Relaxed structures from a DFT study of CN adsorbed on Cu(111)

They can include metastable forms and reference structures, such as a clean host or a free molecule. Learned potentials proposed many of the starting structures, and made any amorphous part.

A slab (CCu64N), relaxed in rev-vdW-DF2 with the first 32 atoms held:
66
Lattice="10.2041 0 0 -5.102 8.837 0 0 0 22.5" pbc="T T F"
Cu 1.276 0.736 6
Cu 3.826 0.736 6
Cu 6.378 0.736 6
Cu 8.929 0.736 6
Cu 0 2.946 6
Cu 2.551 2.946 6
Cu 5.102 2.946 6
Cu 7.653 2.946 6
Cu -1.276 5.155 6
Cu 1.275 5.155 6
Cu 3.826 5.155 6
Cu 6.378 5.155 6
Cu -2.551 7.364 6
Cu 0 7.364 6
Cu 2.551 7.364 6
Cu 5.102 7.364 6
Cu 0 0 8.083
Cu 2.551 0 8.083
Cu 5.102 0 8.083
Cu 7.653 0 8.083
Cu -1.276 2.209 8.083
Cu 1.275 2.209 8.083
Cu 3.826 2.209 8.083
Cu 6.378 2.209 8.083
Cu -2.551 4.418 8.083
Cu 0 4.418 8.083
Cu 2.551 4.418 8.083
Cu 5.102 4.418 8.083
Cu -3.827 6.628 8.083
Cu -1.276 6.628 8.083
Cu 1.276 6.628 8.083
Cu 3.826 6.628 8.083
Cu -0.027 1.49 10.148
Cu 2.523 1.489 10.138
Cu 5.067 1.489 10.142
Cu 7.621 1.489 10.145
Cu 1.247 3.697 10.148
Cu 6.345 3.697 10.147
Cu -2.58 5.913 10.147
Cu -0.03 5.912 10.145
Cu 5.071 5.91 10.145
Cu -1.307 8.123 10.142
Cu -1.306 3.7 10.153
Cu 3.793 3.724 10.175
Cu 2.524 5.91 10.151
Cu -3.879 8.109 10.175
Cu 1.263 8.108 10.171
Cu 3.797 8.114 10.151
Cu 1.242 0.766 12.203
Cu 3.786 0.76 12.208
Cu 6.333 0.767 12.204
Cu 8.892 0.787 12.186
Cu -0.038 2.968 12.216
Cu 2.509 2.96 12.203
Cu 5.067 2.962 12.203
Cu 7.616 2.966 12.212
Cu -1.312 5.177 12.212
Cu 1.213 5.162 12.186
Cu 6.368 5.161 12.189
Cu -2.583 7.387 12.203
Cu -0.048 7.387 12.204
Cu 3.788 5.159 12.265
Cu 2.491 7.399 12.268
Cu 5.079 7.396 12.265
C 3.816 6.636 13.694
N 3.733 6.677 14.874

A slab (CCu64N), relaxed in rev-vdW-DF2 with the first 32 atoms held:
66
Lattice="10.2041 0 0 -5.102 8.837 0 0 0 22.5" pbc="T T F"
Cu 1.276 0.736 6
Cu 3.826 0.736 6
Cu 6.378 0.736 6
Cu 8.929 0.736 6
Cu 0 2.946 6
Cu 2.551 2.946 6
Cu 5.102 2.946 6
Cu 7.653 2.946 6
Cu -1.276 5.155 6
Cu 1.275 5.155 6
Cu 3.826 5.155 6
Cu 6.378 5.155 6
Cu -2.551 7.364 6
Cu 0 7.364 6
Cu 2.551 7.364 6
Cu 5.102 7.364 6
Cu 0 0 8.083
Cu 2.551 0 8.083
Cu 5.102 0 8.083
Cu 7.653 0 8.083
Cu -1.276 2.209 8.083
Cu 1.275 2.209 8.083
Cu 3.826 2.209 8.083
Cu 6.378 2.209 8.083
Cu -2.551 4.418 8.083
Cu 0 4.418 8.083
Cu 2.551 4.418 8.083
Cu 5.102 4.418 8.083
Cu -3.827 6.628 8.083
Cu -1.276 6.628 8.083
Cu 1.276 6.628 8.083
Cu 3.826 6.628 8.083
Cu -0.03 1.493 10.145
Cu 5.071 1.491 10.145
Cu 7.624 1.494 10.147
Cu -1.307 3.704 10.142
Cu -2.579 5.907 10.138
Cu -0.035 5.907 10.142
Cu 2.519 5.907 10.145
Cu 5.075 5.909 10.148
Cu -3.855 8.115 10.148
Cu 1.242 8.115 10.146
Cu 2.524 1.491 10.151
Cu 1.263 3.689 10.171
Cu 3.797 3.696 10.151
Cu 6.325 3.69 10.175
Cu -1.309 8.142 10.175
Cu 3.796 8.118 10.153
Cu 1.213 0.743 12.186
Cu 6.368 0.742 12.188
Cu 8.892 0.758 12.212
Cu -0.048 2.969 12.204
Cu 7.622 2.968 12.203
Cu -1.316 5.178 12.208
Cu 1.232 5.185 12.204
Cu 3.79 5.206 12.186
Cu 6.345 5.185 12.203
Cu -2.593 7.378 12.203
Cu -0.035 7.38 12.203
Cu 2.514 7.385 12.212
Cu 5.064 7.386 12.216
Cu 3.788 0.741 12.265
Cu 2.492 2.98 12.267
Cu 5.079 2.977 12.265
C 3.816 2.216 13.694
N 3.739 2.26 14.874

A slab (CCu64N), relaxed in rev-vdW-DF2 with the first 32 atoms held:
66
Lattice="10.2041 0 0 -5.102 8.837 0 0 0 22.5" pbc="T T F"
Cu 1.276 0.736 6
Cu 3.826 0.736 6
Cu 6.378 0.736 6
Cu 8.929 0.736 6
Cu 0 2.946 6
Cu 2.551 2.946 6
Cu 5.102 2.946 6
Cu 7.653 2.946 6
Cu -1.276 5.155 6
Cu 1.275 5.155 6
Cu 3.826 5.155 6
Cu 6.378 5.155 6
Cu -2.551 7.364 6
Cu 0 7.364 6
Cu 2.551 7.364 6
Cu 5.102 7.364 6
Cu 0 0 8.083
Cu 2.551 0 8.083
Cu 5.102 0 8.083
Cu 7.653 0 8.083
Cu -1.276 2.209 8.083
Cu 1.275 2.209 8.083
Cu 3.826 2.209 8.083
Cu 6.378 2.209 8.083
Cu -2.551 4.418 8.083
Cu 0 4.418 8.083
Cu 2.551 4.418 8.083
Cu 5.102 4.418 8.083
Cu -3.827 6.628 8.083
Cu -1.276 6.628 8.083
Cu 1.276 6.628 8.083
Cu 3.826 6.628 8.083
Cu -0.03 1.492 10.143
Cu 5.072 1.49 10.133
Cu -1.308 3.701 10.141
Cu 1.245 3.7 10.144
Cu -2.581 5.909 10.141
Cu -0.032 5.91 10.141
Cu 2.519 5.908 10.143
Cu 5.073 5.91 10.149
Cu -3.857 8.117 10.149
Cu 2.536 1.486 10.165
Cu 7.609 1.489 10.165
Cu 3.808 3.689 10.165
Cu 6.336 3.691 10.166
Cu -1.304 8.132 10.166
Cu 1.24 8.131 10.165
Cu 3.798 8.117 10.151
Cu 1.233 0.756 12.202
Cu 8.899 0.756 12.205
Cu -0.039 2.967 12.207
Cu 2.483 2.985 12.2
Cu 7.643 2.986 12.196
Cu -1.315 5.178 12.207
Cu 1.237 5.178 12.207
Cu 3.788 5.182 12.202
Cu 6.341 5.185 12.203
Cu -2.595 7.381 12.203
Cu -0.039 7.353 12.196
Cu 2.519 7.381 12.205
Cu 5.066 7.385 12.214
Cu 3.779 0.75 12.267
Cu 6.351 0.752 12.26
Cu 5.067 2.981 12.266
C 5.049 1.506 13.702
N 5.095 1.479 14.884

A slab (CCu64N), relaxed in rev-vdW-DF2 with the first 32 atoms held:
66
Lattice="10.2041 0 0 -5.102 8.837 0 0 0 22.5" pbc="T T F"
Cu 1.276 0.736 6
Cu 3.826 0.736 6
Cu 6.378 0.736 6
Cu 8.929 0.736 6
Cu 0 2.946 6
Cu 2.551 2.946 6
Cu 5.102 2.946 6
Cu 7.653 2.946 6
Cu -1.276 5.155 6
Cu 1.275 5.155 6
Cu 3.826 5.155 6
Cu 6.378 5.155 6
Cu -2.551 7.364 6
Cu 0 7.364 6
Cu 2.551 7.364 6
Cu 5.102 7.364 6
Cu 0 0 8.083
Cu 2.551 0 8.083
Cu 5.102 0 8.083
Cu 7.653 0 8.083
Cu -1.276 2.209 8.083
Cu 1.275 2.209 8.083
Cu 3.826 2.209 8.083
Cu 6.378 2.209 8.083
Cu -2.551 4.418 8.083
Cu 0 4.418 8.083
Cu 2.551 4.418 8.083
Cu 5.102 4.418 8.083
Cu -3.827 6.628 8.083
Cu -1.276 6.628 8.083
Cu 1.276 6.628 8.083
Cu 3.826 6.628 8.083
Cu -0.031 1.49 10.144
Cu 7.621 1.492 10.141
Cu -1.308 3.7 10.14
Cu 1.243 3.699 10.143
Cu 3.797 3.7 10.149
Cu 6.348 3.699 10.14
Cu 5.072 5.907 10.149
Cu -1.306 8.118 10.132
Cu 3.796 8.12 10.143
Cu 2.532 1.479 10.165
Cu 5.06 1.482 10.166
Cu -2.58 5.923 10.166
Cu -0.036 5.921 10.164
Cu 2.522 5.908 10.15
Cu -3.842 8.113 10.165
Cu 1.232 8.117 10.164
Cu 1.208 0.776 12.2
Cu 6.367 0.776 12.195
Cu 8.889 0.758 12.206
Cu -0.039 2.969 12.206
Cu 2.512 2.973 12.202
Cu 5.066 2.976 12.203
Cu 7.613 2.969 12.207
Cu -1.315 5.144 12.195
Cu 1.243 5.172 12.204
Cu 3.79 5.176 12.214
Cu 6.333 5.171 12.202
Cu 2.52 7.384 12.204
Cu 5.059 7.384 12.202
Cu 3.791 0.772 12.267
Cu -2.599 7.377 12.265
Cu -0.028 7.38 12.257
C -1.328 8.129 13.701
N -1.289 8.105 14.883

A slab (CCu64N), relaxed in rev-vdW-DF2 with the first 32 atoms held:
66
Lattice="10.2041 0 0 -5.102 8.837 0 0 0 22.5" pbc="T T F"
Cu 1.276 0.736 6
Cu 3.826 0.736 6
Cu 6.378 0.736 6
Cu 8.929 0.736 6
Cu 0 2.946 6
Cu 2.551 2.946 6
Cu 5.102 2.946 6
Cu 7.653 2.946 6
Cu -1.276 5.155 6
Cu 1.275 5.155 6
Cu 3.826 5.155 6
Cu 6.378 5.155 6
Cu -2.551 7.364 6
Cu 0 7.364 6
Cu 2.551 7.364 6
Cu 5.102 7.364 6
Cu 0 0 8.083
Cu 2.551 0 8.083
Cu 5.102 0 8.083
Cu 7.653 0 8.083
Cu -1.276 2.209 8.083
Cu 1.275 2.209 8.083
Cu 3.826 2.209 8.083
Cu 6.378 2.209 8.083
Cu -2.551 4.418 8.083
Cu 0 4.418 8.083
Cu 2.551 4.418 8.083
Cu 5.102 4.418 8.083
Cu -3.827 6.628 8.083
Cu -1.276 6.628 8.083
Cu 1.276 6.628 8.083
Cu 3.826 6.628 8.083
Cu 2.521 1.492 10.143
Cu 7.624 1.49 10.132
Cu 1.243 3.701 10.141
Cu 3.796 3.7 10.144
Cu -2.58 5.91 10.149
Cu -0.03 5.909 10.14
Cu 2.518 5.91 10.141
Cu 5.07 5.908 10.143
Cu -1.306 8.117 10.149
Cu -0.043 1.489 10.164
Cu 5.087 1.486 10.165
Cu -1.317 3.691 10.166
Cu 6.359 3.689 10.165
Cu -3.855 8.117 10.15
Cu 1.247 8.132 10.166
Cu 3.791 8.13 10.164
Cu 1.246 0.755 12.204
Cu 3.784 0.756 12.201
Cu -0.01 2.985 12.195
Cu 2.511 2.967 12.206
Cu 5.034 2.985 12.199
Cu -1.312 5.185 12.203
Cu 1.235 5.178 12.207
Cu 3.788 5.178 12.206
Cu 6.339 5.182 12.201
Cu -2.587 7.385 12.214
Cu -0.044 7.381 12.203
Cu 2.512 7.353 12.195
Cu 5.071 7.38 12.204
Cu 6.33 0.75 12.266
Cu 8.903 0.751 12.257
Cu 7.617 2.98 12.266
C 7.598 1.505 13.701
N 7.663 1.468 14.882
